Relaxed structures: C2/c LiTa3O8(110) on P-4m2 AlInAs2(100) [zincblende (110)]

2 cells of LiTa3O8(110) on 3 of AlInAs2(100), with [1-10] along [011]; the film is strained by +1.3% and −3.0% in the plane and +0.8% along its normal. The learned potential PET-MAD placed the film on the substrate, for up to three pairs of terminations. DFT then relaxed up to 6 Å on each side of the interface, with the rest of the substrate held and the rest of the film rigid, and the same atoms of each slab alone.

The interface (18 Al, 36 As, 18 In, 12 Li, 96 O and 36 Ta atoms), relaxed in r2SCAN+rVV10:
216
Lattice="4.1398 5.8982 0 -8.2796 5.8982 0 0 0 60.48" pbc="T T F"
As -2.072 4.077 6.875
As 2.068 4.076 6.875
As -2.072 9.975 6.875
In -4.142 5.458 7.529
In -0.002 5.458 7.529
In -4.142 11.356 7.529
As 0.001 1.599 9.121
Al -2.068 2.947 9.056
As -4.139 7.498 9.121
As 0.001 7.498 9.121
Al -6.208 8.846 9.056
Al -2.068 8.846 9.056
As -2.066 4.267 11.178
As 2.074 4.267 11.178
In -4.136 5.884 11.217
In 0.004 5.884 11.217
As -2.066 10.165 11.178
In -4.136 11.782 11.217
As 0 1.601 13.262
Al -2.07 2.949 13.262
Al 2.07 2.949 13.262
As -4.14 7.499 13.262
As 0 7.499 13.262
Al -2.07 8.847 13.262
In 0 0 15.332
As -2.07 4.297 15.332
As 2.07 4.297 15.332
In -4.14 5.898 15.332
In 0 5.898 15.332
As -2.07 10.195 15.332
As 0 1.601 17.402
Al -2.07 2.949 17.402
Al 2.07 2.949 17.402
As -4.14 7.499 17.402
As 0 7.499 17.402
Al -2.07 8.847 17.402
In 0 0 19.472
As -2.07 4.297 19.472
As 2.07 4.297 19.472
In -4.14 5.898 19.472
In 0 5.898 19.472
As -2.07 10.195 19.472
As 0 1.601 21.542
Al -2.07 2.949 21.542
Al 2.07 2.949 21.542
As -4.14 7.499 21.542
As 0 7.499 21.542
Al -2.07 8.847 21.542
In 0 0 23.611
As -2.07 4.297 23.611
As 2.07 4.297 23.611
In -4.14 5.898 23.611
In 0 5.898 23.611
As -2.07 10.195 23.611
Al -2.083 8.818 25.633
As 0.047 1.649 25.663
Al -2.099 2.888 25.659
Al 2.112 3.018 25.734
As -0.036 7.423 25.73
As -4.155 7.49 25.669
In -4.076 5.782 27.661
As -2.106 10.214 27.677
In 0.038 0.13 27.776
As -2.104 4.091 27.767
As 2.135 4.431 27.824
In -0.102 5.799 27.832
Al -2.146 8.367 29.242
As 0.14 2.012 29.669
As -4.232 7.338 29.747
Al -5.953 8.989 29.9
Al -2.872 3.094 29.979
As -0.32 7.113 30.071
O -3.616 4.613 30.436
O -2.207 2.705 31.649
O 2.559 3.653 31.572
O -6.288 5.58 31.664
Ta -4.436 5.482 31.869
Ta -0.318 2.404 32.017
O -0.64 0.493 32.429
O -0.131 4.349 32.389
Li 1.791 5.356 32.366
O -4.779 3.487 32.461
O -4.19 7.307 32.598
Li -2.359 8.469 32.632
O -2.774 4.924 33.085
O 1.308 1.908 33.163
O 0.488 6.838 33.209
Ta -5.232 8.745 33.295
O -3.571 9.797 33.302
Ta -3.318 2.802 33.406
Ta -7.359 5.741 33.357
Ta -1.022 5.635 33.506
O -1.375 2.549 34.098
O -5.485 5.505 34.137
O -1.957 7.29 34.144
O 2.094 4.385 34.179
O 0.145 0.313 35.077
O -3.972 3.259 35.107
O -0.51 5.03 35.174
O -4.639 8.079 35.169
Ta -0.769 1.865 35.837
Ta -4.922 4.84 35.85
Ta 1.469 4.838 35.922
Ta -2.747 7.781 35.864
O -3.159 5.687 36.047
O 1.702 6.696 35.971
O -2.401 9.619 35.968
O 0.96 2.757 36.078
O -1.76 3.28 36.794
O -5.9 6.229 36.794
O 2.909 4.171 36.881
O -1.23 7.12 36.881
Li 0.54 8.055 37.148
Li -3.6 11.004 37.148
Ta -1.491 5.147 37.194
Ta -5.631 8.096 37.194
O 0.331 4.902 37.602
O -3.809 7.851 37.602
O -0.394 1.051 37.696
O -4.534 4 37.696
O -2.211 5.34 38.898
O -6.351 8.29 38.898
O 1.203 7.385 38.991
O -2.937 10.334 38.991
Ta -1.115 1.243 39.4
Ta -5.254 4.192 39.4
Li 0.993 4.237 39.45
Li -3.147 7.186 39.45
O 2.766 5.167 39.711
O -1.374 8.116 39.711
O -0.846 3.109 39.799
O -4.985 6.059 39.799
O -3.579 3.639 40.524
O -7.718 6.589 40.524
O -0.189 5.588 40.605
O -4.329 8.537 40.605
Ta -1.844 4.518 40.738
Ta 0.097 7.44 40.703
Ta -5.984 7.468 40.738
Ta -4.043 10.389 40.703
O 2.028 7.198 41.438
O -2.112 10.148 41.438
O 1.384 3.141 41.506
O -2.756 6.09 41.506
O -0.614 7.92 42.415
O -4.754 10.869 42.415
O -1.263 3.862 42.485
O -5.403 6.811 42.485
Ta 0.669 3.622 43.219
Ta 2.613 6.542 43.182
Ta -3.471 6.571 43.219
Ta -1.526 9.491 43.182
O 0.957 5.47 43.317
O -3.183 8.419 43.317
O 0.206 1.523 43.398
O -3.934 4.472 43.398
O -2.528 2.053 44.122
O -6.668 5.002 44.122
O -1.998 5.892 44.209
O -6.138 8.841 44.209
Ta -2.259 3.92 44.522
Li -0.228 6.828 44.476
Ta -6.399 6.869 44.522
Li -4.368 9.777 44.476
O -0.437 3.675 44.93
O -4.577 6.624 44.93
O 2.978 5.721 45.023
O -1.162 8.67 45.023
O -2.979 4.113 46.225
O -7.119 7.062 46.225
O 0.435 6.157 46.319
O -3.705 9.107 46.319
Ta 2.257 5.913 46.728
Ta -1.883 8.863 46.728
Li 0.225 3.01 46.778
Li -3.915 5.959 46.778
O 1.998 3.94 47.038
O -2.141 6.889 47.038
O -1.613 1.882 47.126
O -5.753 4.831 47.126
O -0.22 8.295 47.893
O -4.36 11.244 47.893
O -0.928 4.36 47.951
Ta -0.701 6.208 48.002
O -5.068 7.309 47.951
Ta -4.841 9.157 48.002
Ta -2.591 3.272 48.159
Ta -6.731 6.222 48.159
O 1.271 5.983 48.711
O -2.868 8.932 48.711
O 0.668 1.833 48.963
O -3.472 4.782 48.963
O -1.902 2.532 49.777
O -6.042 5.481 49.777
O -1.319 6.629 49.797
O -5.458 9.578 49.797
Ta 1.877 5.376 50.353
Ta -2.263 8.325 50.353
Ta -0.052 2.286 50.756
O 0.46 4.122 50.84
Ta -4.191 5.235 50.756
O -3.68 7.071 50.84
O 3.593 6.038 50.873
O -0.547 8.987 50.873
Li -0.933 5.392 51.411
Li -5.073 8.341 51.411
O 0.917 6.533 51.507
O -3.223 9.482 51.507
O -2.697 4.528 51.67
O -6.837 7.477 51.67
Ta -3.047 2.548 52.084
Ta -7.186 5.497 52.084
O -1.153 2.373 52.306
O -5.292 5.322 52.306
O 0.358 8.388 53.636
O -3.782 11.337 53.636

The strained slab of C2/c LiTa3O8(110) alone (12 Li, 96 O and 36 Ta atoms), relaxed in r2SCAN+rVV10:
144
Lattice="4.1398 5.8982 0 -8.2796 5.8982 0 0 0 38.4" pbc="T T F"
O 0.417 2.545 7.522
O -3.726 5.496 7.521
O -2.194 2.725 8.861
O -6.334 5.674 8.861
Ta -0.303 2.53 9.078
Ta -4.444 5.479 9.078
O -0.643 0.555 9.515
O -4.783 3.504 9.514
O -0.105 4.449 9.646
O -4.245 7.399 9.646
Li 1.732 5.596 9.727
Li -2.408 8.545 9.728
O 1.354 2 10.288
O -2.785 4.949 10.287
O 0.358 6.866 10.337
O -3.782 9.815 10.337
Ta -3.282 2.806 10.429
Ta -7.423 5.755 10.429
Ta -1.064 5.611 10.794
Ta -5.203 8.56 10.794
O -1.436 2.559 11.395
O 2.126 4.355 11.371
O -5.576 5.508 11.395
O -2.013 7.304 11.371
O 0.139 0.315 12.212
O -4.001 3.264 12.212
O -0.477 5.009 12.443
O -4.617 7.958 12.443
Ta -0.761 1.811 13.024
Ta -4.901 4.76 13.024
Ta 1.495 4.77 13.159
O 1.721 6.624 13.214
Ta -2.645 7.719 13.159
O -2.419 9.573 13.214
O 1.009 2.696 13.282
O -3.131 5.646 13.282
O -1.729 3.213 14.041
O -5.868 6.162 14.041
O -1.199 7.053 14.128
O -5.339 10.002 14.128
Ta -1.46 5.08 14.441
Ta -5.6 8.029 14.441
Li 0.571 7.988 14.395
Li -3.569 10.937 14.395
O 0.362 4.835 14.849
O -3.778 7.784 14.849
O -0.362 0.984 14.943
O -4.502 3.933 14.943
O -2.18 5.274 16.145
O -6.32 8.223 16.145
O 1.234 7.318 16.238
O -2.906 10.267 16.238
Ta -1.083 1.176 16.647
Ta -5.223 4.125 16.647
Li 1.024 4.17 16.697
Li -3.115 7.12 16.697
O -0.814 3.042 17.046
O 2.798 5.1 16.958
O -4.954 5.992 17.046
O -1.342 8.049 16.958
O -3.547 3.572 17.771
O -7.687 6.522 17.771
O -0.158 5.521 17.852
Ta 0.128 7.373 17.95
O -4.297 8.47 17.852
Ta -4.012 10.322 17.95
Ta -1.813 4.451 17.985
Ta -5.953 7.401 17.985
O 2.06 7.131 18.685
O -2.08 10.081 18.685
O 1.415 3.074 18.753
O -2.725 6.023 18.753
O -1.232 3.795 19.732
O -5.372 6.744 19.732
O -0.583 7.853 19.662
O -4.723 10.802 19.662
Ta 2.645 6.475 20.429
Ta -1.495 9.424 20.429
Ta 0.7 3.555 20.466
Ta -3.44 6.504 20.466
O 0.237 1.456 20.645
O -3.903 4.405 20.645
O 0.988 5.403 20.564
O -3.151 8.352 20.564
O -2.497 1.986 21.369
O -6.636 4.935 21.369
O -1.967 5.825 21.456
O -6.107 8.774 21.456
Li -0.197 6.761 21.723
Li -4.337 9.71 21.723
Ta -2.228 3.853 21.769
Ta -6.368 6.802 21.769
O -0.406 3.608 22.177
O -4.545 6.557 22.177
O 3.009 5.654 22.27
O -1.13 8.603 22.27
O -2.948 4.046 23.472
O -7.088 6.995 23.472
O 0.466 6.09 23.566
O -3.674 9.04 23.566
Li 0.257 2.943 24.025
Ta 2.288 5.846 23.975
Li -3.883 5.892 24.025
Ta -1.851 8.796 23.975
O 2.03 3.873 24.285
O -2.11 6.822 24.285
O -1.582 1.815 24.373
O -5.722 4.764 24.373
O -0.188 8.228 25.14
O -4.328 11.178 25.14
O -0.897 4.293 25.198
Ta -0.67 6.141 25.249
O -5.037 7.242 25.198
Ta -4.81 9.09 25.249
Ta -2.56 3.205 25.406
Ta -6.7 6.155 25.406
O 1.303 5.916 25.958
O -2.837 8.865 25.958
O 0.699 1.766 26.21
O -3.441 4.715 26.21
O -1.871 2.465 27.024
O -6.011 5.414 27.024
O -1.287 6.562 27.044
O -5.427 9.511 27.044
Ta 1.908 5.309 27.6
Ta -2.232 8.258 27.6
Ta -0.02 2.219 28.003
Ta -4.16 5.168 28.003
O 0.491 4.055 28.087
O 3.625 5.971 28.12
O -3.648 7.004 28.087
O -0.515 8.92 28.12
Li -0.902 5.325 28.658
Li -5.042 8.274 28.658
O 0.949 6.466 28.754
O -3.191 9.415 28.754
O -2.666 4.461 28.917
O -6.806 7.41 28.917
Ta -3.015 2.481 29.331
Ta -7.155 5.43 29.331
O -1.121 2.306 29.553
O -5.261 5.255 29.553
O 0.389 8.321 30.883
O -3.751 11.27 30.883

The interface (18 Al, 36 As, 18 In, 12 Li, 96 O and 36 Ta atoms), relaxed in r2SCAN+rVV10:
216
Lattice="4.1398 5.8982 0 -8.2796 5.8982 0 0 0 61.44" pbc="T T F"
As -2.072 4.077 6.683
As 2.068 4.076 6.683
As -2.072 9.975 6.683
In -4.142 5.458 7.338
In -0.002 5.458 7.338
In -4.142 11.356 7.338
As 0.001 1.599 8.929
Al -2.068 2.947 8.865
As -4.139 7.498 8.929
As 0.001 7.498 8.929
Al -6.208 8.846 8.865
Al -2.068 8.846 8.865
As -2.066 4.267 10.987
As 2.074 4.267 10.987
In -4.136 5.884 11.025
In 0.004 5.884 11.025
As -2.066 10.165 10.987
In -4.136 11.782 11.025
As 0 1.601 13.07
Al -2.07 2.949 13.07
Al 2.07 2.949 13.07
As -4.14 7.499 13.07
As 0 7.499 13.07
Al -2.07 8.847 13.07
In 0 0 15.14
As -2.07 4.297 15.14
As 2.07 4.297 15.14
In -4.14 5.898 15.14
In 0 5.898 15.14
As -2.07 10.195 15.14
As 0 1.601 17.21
Al -2.07 2.949 17.21
Al 2.07 2.949 17.21
As -4.14 7.499 17.21
As 0 7.499 17.21
Al -2.07 8.847 17.21
In 0 0 19.28
As -2.07 4.297 19.28
As 2.07 4.297 19.28
In -4.14 5.898 19.28
In 0 5.898 19.28
As -2.07 10.195 19.28
As 0 1.601 21.35
Al -2.07 2.949 21.35
Al 2.07 2.949 21.35
As -4.14 7.499 21.35
As 0 7.499 21.35
Al -2.07 8.847 21.35
In 0 0 23.42
As -2.07 4.297 23.42
As 2.07 4.297 23.42
In -4.14 5.898 23.42
In 0 5.898 23.42
As -2.07 10.195 23.42
Al -2.043 2.92 25.444
Al -2.07 8.828 25.428
As 0.001 1.554 25.546
Al 2.051 2.968 25.545
As -4.15 7.507 25.47
As 0.014 7.475 25.529
As -2.116 10.318 27.387
As -1.98 4.335 27.456
In -4.085 5.85 27.495
As 2.048 4.227 27.723
In 0.071 5.955 27.707
In 4.042 5.952 27.735
Al -2.058 8.502 28.931
Al -2.053 2.694 29.225
As -4.068 7.301 29.613
Al -6.189 8.532 29.699
As -0.007 7.535 29.854
As -0.108 1.434 30.006
O -5.847 9.153 31.368
O -1.769 5.534 31.539
Li -2.474 7.265 31.464
Li 2.481 5.352 31.55
O -3.231 8.524 32.704
O 0.961 5.532 32.752
Ta -5.075 8.756 33.029
Ta -0.932 5.615 33.084
O -0.756 7.613 33.316
O -4.846 10.675 33.374
O -5.228 6.875 33.483
O -1.011 3.752 33.571
O 1.578 3.279 34.233
O -5.69 4.291 34.173
O -2.639 6.236 34.185
O -1.578 1.33 34.324
Ta -2.072 8.396 34.359
Ta 2.004 5.463 34.453
Ta -4.391 5.589 34.646
Ta -0.161 2.543 34.731
O -3.993 8.689 35.21
O 0.15 5.699 35.276
O -7.451 6.846 35.349
O -3.373 4.006 35.363
O -1.373 7.935 36.095
O 2.771 4.995 36.161
O -4.889 6.202 36.334
O -0.734 3.237 36.356
Ta -4.59 9.361 36.934
Ta -2.71 3.5 37.04
Ta -0.454 6.444 36.975
Ta -6.846 6.405 37.079
O 1.183 7.531 37.106
O -2.94 10.441 37.123
O -2.206 5.577 37.236
O -6.348 8.511 37.215
O -0.012 1.201 38.042
O -4.152 4.15 38.042
O 0.517 5.04 37.955
O -3.623 7.99 37.955
Li 2.357 6.163 38.308
Li -1.782 9.113 38.308
Ta 0.248 3.173 38.354
Ta -3.892 6.122 38.354
O -1.574 3.418 38.763
O -5.714 6.367 38.763
O -0.849 7.27 38.856
O -4.989 10.219 38.856
O 0.968 2.98 40.058
O -3.171 5.929 40.058
O 1.694 6.834 40.152
O -2.446 9.783 40.152
Li -2.236 4.083 40.611
Li -6.376 7.032 40.611
Ta -0.128 7.078 40.56
Ta -4.268 10.027 40.56
O 0.131 0.204 40.871
O -4.009 3.153 40.871
O -0.397 5.211 40.959
O -4.537 8.16 40.959
O 2.335 4.681 41.684
O -1.804 7.63 41.684
O -1.054 2.732 41.766
O -5.194 5.681 41.766
Ta 0.601 3.802 41.899
Ta -3.538 6.751 41.899
Ta 2.8 6.779 41.863
Ta -1.34 9.728 41.863
O 0.869 7.02 42.598
O -3.271 9.969 42.598
O 1.513 2.23 42.667
O -2.627 5.179 42.667
O 0.02 4.458 43.645
O 3.511 6.298 43.576
O -4.119 7.408 43.645
O -0.629 9.247 43.576
Ta 0.283 7.676 44.342
Ta -3.856 10.626 44.342
Ta -1.912 4.698 44.38
Ta -6.051 7.648 44.38
O -2.2 2.85 44.478
O -6.34 5.799 44.478
O 2.691 3.848 44.558
O -1.449 6.797 44.558
O 1.285 6.268 45.282
O -2.855 9.217 45.282
O 0.755 2.428 45.369
O -3.384 5.377 45.369
Li -1.014 1.493 45.636
Li -5.154 4.442 45.636
Ta 1.016 4.401 45.682
Ta -3.124 7.35 45.682
O -0.806 4.646 46.09
O -4.946 7.595 46.09
O -0.081 8.497 46.184
O -4.221 11.446 46.184
O 1.736 4.207 47.386
O -2.403 7.156 47.386
O -1.678 2.163 47.48
O -5.818 5.112 47.48
Li -1.468 5.31 47.938
Li -5.608 8.259 47.938
Ta 0.64 8.305 47.888
Ta -3.5 11.254 47.888
O 0.898 1.432 48.199
O -3.241 4.381 48.199
O 0.371 6.438 48.287
O -3.769 9.387 48.287
O 3.101 5.908 49.022
O -1.039 8.857 49.022
O -0.301 3.978 49.116
O -4.441 6.927 49.116
Ta -0.538 2.119 49.177
Ta -4.678 5.069 49.177
Ta 1.345 5.067 49.298
Ta -2.795 8.016 49.298
O -2.505 2.326 49.885
O -6.645 5.275 49.885
O 2.235 3.538 50.13
O -1.904 6.487 50.13
O 0.085 1.634 50.884
O -4.054 4.583 50.884
O 0.711 5.768 50.996
O -3.429 8.717 50.996
Ta -3.059 2.981 51.539
Ta -7.199 5.93 51.539
Ta -1.164 6.023 51.85
Ta -5.304 8.972 51.85
O -1.706 4.247 51.996
O 3.476 5.261 52.026
O -5.846 7.197 51.996
O -0.663 8.21 52.026
O -2.219 1.783 52.745
O -6.359 4.732 52.745
O 1.637 3.807 52.956
O -2.502 6.756 52.956
Ta 1.832 5.793 53.2
Ta -2.308 8.742 53.2
O -0.053 5.932 53.527
O -4.193 8.881 53.527
Li -1.207 6.739 54.718
Li -5.346 9.688 54.718
O 2.559 5.607 54.805
O -1.581 8.557 54.805

The strained slab of C2/c LiTa3O8(110) alone (12 Li, 96 O and 36 Ta atoms), relaxed in r2SCAN+rVV10:
144
Lattice="4.1398 5.8982 0 -8.2796 5.8982 0 0 0 38.4" pbc="T T F"
O -1.688 5.889 7.521
O -5.827 8.839 7.521
Li 2.118 4.784 7.59
Li -2.027 7.73 7.588
O 0.922 5.563 8.786
O -3.217 8.512 8.786
Ta -0.957 5.705 9.125
Ta -5.097 8.654 9.125
O -0.766 7.694 9.369
O -4.906 10.643 9.369
O -1.058 3.817 9.574
O -5.197 6.766 9.574
O -1.573 1.344 10.332
O 1.53 3.291 10.296
O -5.713 4.293 10.332
O -2.61 6.239 10.295
Ta 2.027 5.464 10.475
Ta -2.112 8.413 10.475
Ta -0.217 2.609 10.771
Ta -4.357 5.558 10.771
O 0.152 5.731 11.323
O -3.988 8.68 11.323
O -3.355 3.965 11.433
O -7.495 6.913 11.433
O 2.769 5.002 12.192
O -1.371 7.951 12.191
O -0.754 3.267 12.425
O -4.894 6.216 12.425
Ta -0.458 6.442 13.032
Ta -4.598 9.391 13.032
Ta -2.72 3.494 13.139
Ta -6.86 6.443 13.139
O 1.183 7.527 13.198
O -2.957 10.476 13.198
O -2.217 5.587 13.304
O -6.357 8.536 13.304
O 0.506 5.056 14.033
O -3.634 8.005 14.033
O -0.024 1.216 14.12
O -4.163 4.165 14.12
Ta 0.237 3.189 14.433
Ta -3.903 6.138 14.433
Li 2.346 6.179 14.387
Li -1.794 9.128 14.387
O -1.585 3.434 14.841
O -5.725 6.383 14.841
O -0.86 7.285 14.935
O -5 10.234 14.935
O 0.957 2.995 16.137
O -3.182 5.944 16.137
O 1.683 6.849 16.231
O -2.457 9.798 16.231
Ta -0.139 7.093 16.639
Ta -4.279 10.042 16.639
Li -2.247 4.098 16.689
Li -6.387 7.048 16.689
O 0.119 0.22 16.95
O -4.02 3.169 16.95
O -0.409 5.226 17.038
O -4.548 8.175 17.038
O -1.065 2.748 17.844
O 2.324 4.696 17.763
O -5.205 5.697 17.844
O -1.815 7.645 17.763
Ta 2.789 6.794 17.942
Ta -1.351 9.743 17.942
Ta 0.59 3.817 17.978
Ta -3.55 6.767 17.978
O 1.502 2.246 18.746
O -2.638 5.195 18.746
O 0.857 7.036 18.677
O -3.282 9.985 18.677
O 0.009 4.474 19.724
O 3.5 6.314 19.654
O -4.13 7.423 19.724
O -0.64 9.263 19.654
Ta 0.272 7.692 20.421
Ta -3.867 10.641 20.421
Ta -1.923 4.714 20.458
Ta -6.063 7.663 20.458
O -2.211 2.865 20.556
O 2.68 3.863 20.637
O -6.351 5.815 20.556
O -1.46 6.813 20.637
O 0.744 2.444 21.448
O -3.395 5.393 21.448
O 1.274 6.283 21.361
O -2.866 9.232 21.361
Li -1.026 1.508 21.715
Li -5.165 4.457 21.715
Ta 1.005 4.416 21.761
Ta -3.135 7.365 21.761
O -0.817 4.661 22.169
O -4.957 7.61 22.169
O -0.092 8.513 22.263
O -4.232 11.462 22.263
O 1.725 4.223 23.465
O -2.415 7.172 23.465
O -1.689 2.178 23.558
O -5.829 5.128 23.558
Li -1.479 5.326 24.017
Li -5.619 8.275 24.017
Ta 0.628 8.321 23.967
Ta -3.511 11.27 23.967
O 0.887 1.447 24.278
O -3.252 4.396 24.278
O 0.359 6.454 24.366
O -3.78 9.403 24.366
O 3.09 5.923 25.1
O -1.05 8.872 25.1
O -0.312 3.994 25.195
O -4.452 6.943 25.195
Ta -0.549 2.135 25.256
Ta -4.689 5.084 25.256
Ta 1.334 5.082 25.377
Ta -2.806 8.032 25.377
O -2.516 2.341 25.963
O -6.656 5.29 25.963
O 2.224 3.554 26.208
O -1.916 6.503 26.208
O 0.074 1.649 26.963
O -4.065 4.599 26.963
O 0.7 5.784 27.075
O -3.44 8.733 27.075
Ta -3.07 2.997 27.618
Ta -7.21 5.946 27.618
Ta -1.175 6.039 27.928
Ta -5.315 8.988 27.928
O -1.718 4.263 28.074
O 3.465 5.277 28.104
O -5.857 7.212 28.074
O -0.674 8.226 28.104
O -2.23 1.798 28.824
O -6.37 4.747 28.824
O 1.626 3.822 29.035
O -2.514 6.771 29.035
Ta 1.821 5.808 29.279
Ta -2.319 8.757 29.279
O -0.064 5.947 29.605
O -4.204 8.896 29.605
Li -1.218 6.755 30.797
Li -5.357 9.704 30.797
O 2.548 5.623 30.883
O -1.592 8.572 30.883

The interface (18 Al, 36 As, 18 In, 12 Li, 96 O and 36 Ta atoms), relaxed in r2SCAN+rVV10:
216
Lattice="4.1398 5.8982 0 -8.2796 5.8982 0 0 0 61.44" pbc="T T F"
As -0.004 1.471 6.858
As -4.144 7.369 6.858
As -0.004 7.369 6.858
Al -2.074 2.555 7.601
Al -6.213 8.454 7.601
Al -2.074 8.454 7.601
In 0.002 0.035 9.09
In -4.138 5.933 9.09
In 0.002 5.933 9.09
As -2.07 4.321 9.268
As 2.07 4.321 9.268
As -2.069 10.219 9.268
As 0 1.577 11.255
Al -2.07 2.933 11.31
As -4.14 7.475 11.255
As 0 7.475 11.255
Al -6.21 8.831 11.31
Al -2.07 8.831 11.31
In 0 0 13.354
As -2.07 4.297 13.354
As 2.07 4.297 13.354
In -4.14 5.898 13.354
In 0 5.898 13.354
As -2.07 10.195 13.354
As 0 1.601 15.423
Al -2.07 2.949 15.423
Al 2.07 2.949 15.423
As -4.14 7.499 15.423
As 0 7.499 15.423
Al -2.07 8.847 15.423
In 0 0 17.493
As -2.07 4.297 17.493
As 2.07 4.297 17.493
In -4.14 5.898 17.493
In 0 5.898 17.493
As -2.07 10.195 17.493
As 0 1.601 19.563
Al -2.07 2.949 19.563
Al 2.07 2.949 19.563
As -4.14 7.499 19.563
As 0 7.499 19.563
Al -2.07 8.847 19.563
In 0 0 21.633
As -2.07 4.297 21.633
As 2.07 4.297 21.633
In -4.14 5.898 21.633
In 0 5.898 21.633
As -2.07 10.195 21.633
As 0 1.601 23.703
Al -2.07 2.949 23.703
Al 2.07 2.949 23.703
As -4.14 7.499 23.703
As 0 7.499 23.703
Al -2.07 8.847 23.703
As 2.106 4.356 25.713
In -0.037 5.87 25.737
As -2.093 4.253 25.78
In -8.214 5.937 25.821
In -4.131 5.909 25.785
As -2.052 10.175 25.807
Al -6.196 8.865 27.726
Al -2.073 2.861 27.841
As -0.032 7.43 27.823
As 0.061 1.61 27.919
As -4.108 7.542 27.895
Al -2.032 8.909 27.959
As 2.316 4.715 29.504
In -4.148 5.492 29.476
In -0.213 5.542 29.629
As -2.166 3.915 30.026
As -2.094 10.066 30.137
In -7.945 6.264 30.318
O -5.66 9.54 31.036
O -0.866 6.737 31.345
O -3.706 6.891 32.43
O 0.317 3.981 32.514
Li -4.158 4.085 32.565
Ta 2.151 3.726 32.782
Ta -1.843 6.731 32.822
Li 0.124 0.887 33.195
O -2.235 4.76 33.195
O 2.373 5.634 33.241
O -6.35 7.692 33.159
O -1.636 8.608 33.307
O -4.343 9.151 33.821
O -1.196 2.173 33.936
O -5.346 5.198 33.862
O -0.253 6.149 34.03
Ta -0.783 4.019 34.124
Ta -4.809 7.009 34.056
Ta -2.626 9.864 34.349
Ta 1.494 6.864 34.415
O -3.566 2.615 35.017
O 1.163 3.774 34.962
O -7.75 5.604 34.984
O -2.953 6.748 34.97
O -5.537 7.473 35.812
O -1.434 4.469 35.892
O -2.051 9.272 36.027
O 2.092 6.251 36.051
Ta 1.813 3.069 36.645
Ta -2.328 6.026 36.66
Ta -0.078 0.133 36.763
O 0.16 1.988 36.814
Ta -4.223 3.093 36.751
O -3.99 4.95 36.81
O -0.572 6.901 36.903
O -4.708 9.85 36.896
O 0.838 4.476 37.643
O -3.301 7.425 37.643
O -2.772 2.417 37.73
O -6.912 5.366 37.73
Li -1.002 3.353 37.997
Li -5.142 6.302 37.997
Ta 1.107 6.343 38.043
Ta -3.033 9.292 38.043
O -1.935 5.195 38.545
O 2.929 6.098 38.451
O -6.075 8.145 38.545
O -1.21 9.047 38.451
O 0.387 6.536 39.747
O -3.753 9.486 39.747
O -0.339 2.682 39.841
O -4.479 5.632 39.841
Ta 1.484 2.438 40.249
Ta -2.656 5.388 40.249
Li 3.591 5.433 40.299
Li -0.548 8.382 40.299
O -2.915 3.414 40.56
O 1.753 4.305 40.648
O -7.055 6.363 40.56
O -2.387 7.254 40.648
O -0.98 4.835 41.373
O -5.12 7.784 41.373
O 2.409 6.784 41.454
O -1.73 9.733 41.454
Ta -1.445 2.737 41.552
Ta -5.585 5.686 41.552
Ta 0.754 5.714 41.588
Ta -3.386 8.663 41.588
O 0.487 2.496 42.287
O -3.653 5.445 42.287
O -0.158 7.286 42.356
O -4.297 10.235 42.356
O -2.156 3.218 43.264
O 1.335 5.058 43.334
O -6.296 6.167 43.264
O -2.805 8.007 43.334
Ta 1.072 1.84 44.031
Ta -3.068 4.789 44.031
Ta 3.267 4.818 44.068
Ta -0.873 7.767 44.068
O -0.585 0.768 44.166
O -4.724 3.717 44.166
O -1.336 5.668 44.247
O -5.476 8.617 44.247
O 0.071 3.248 44.971
O -4.069 6.197 44.971
O 0.6 7.088 45.058
O -3.54 10.037 45.058
Li -1.77 2.125 45.325
Li -5.91 5.074 45.325
Ta 0.339 5.115 45.371
Ta -3.801 8.065 45.371
O 2.161 4.871 45.779
O -1.979 7.82 45.779
O -2.703 3.968 45.873
O -6.843 6.917 45.873
O -0.381 5.309 47.075
O -4.521 8.258 47.075
O -1.107 1.455 47.168
O -5.247 4.404 47.168
Ta 0.716 1.211 47.577
Ta -3.424 4.16 47.577
Li 2.824 4.206 47.627
Li -1.316 7.155 47.627
O 0.457 8.085 47.888
O -3.683 11.034 47.888
O 0.985 3.078 47.976
O -3.155 6.027 47.976
O -1.761 3.593 48.742
O -5.901 6.542 48.742
O 1.67 5.556 48.8
O -2.47 8.505 48.8
Ta 1.897 7.404 48.851
Ta -2.243 10.353 48.851
Ta 0.007 4.468 49.008
Ta -4.133 7.417 49.008
O -0.27 1.28 49.56
O -4.41 4.23 49.56
O -0.874 5.978 49.812
O -5.014 8.927 49.812
O 0.696 3.728 50.626
O -3.444 6.677 50.626
O 1.28 7.825 50.646
O -2.86 10.774 50.646
Ta 0.335 0.674 51.203
Ta -3.805 3.623 51.203
Ta -1.593 6.431 51.606
Ta -5.733 9.38 51.606
O -2.088 4.285 51.722
O 3.058 5.318 51.689
O -6.228 7.234 51.722
O -1.081 8.267 51.689
Li 1.665 6.588 52.26
Li -2.475 9.537 52.26
O -0.624 1.831 52.356
O -4.764 4.78 52.356
O -0.099 5.723 52.52
O -4.239 8.672 52.52
Ta -0.448 3.744 52.933
Ta -4.588 6.693 52.933
O 1.446 3.569 53.155
O -2.694 6.518 53.155
O -1.184 3.686 54.485
O -5.324 6.635 54.485
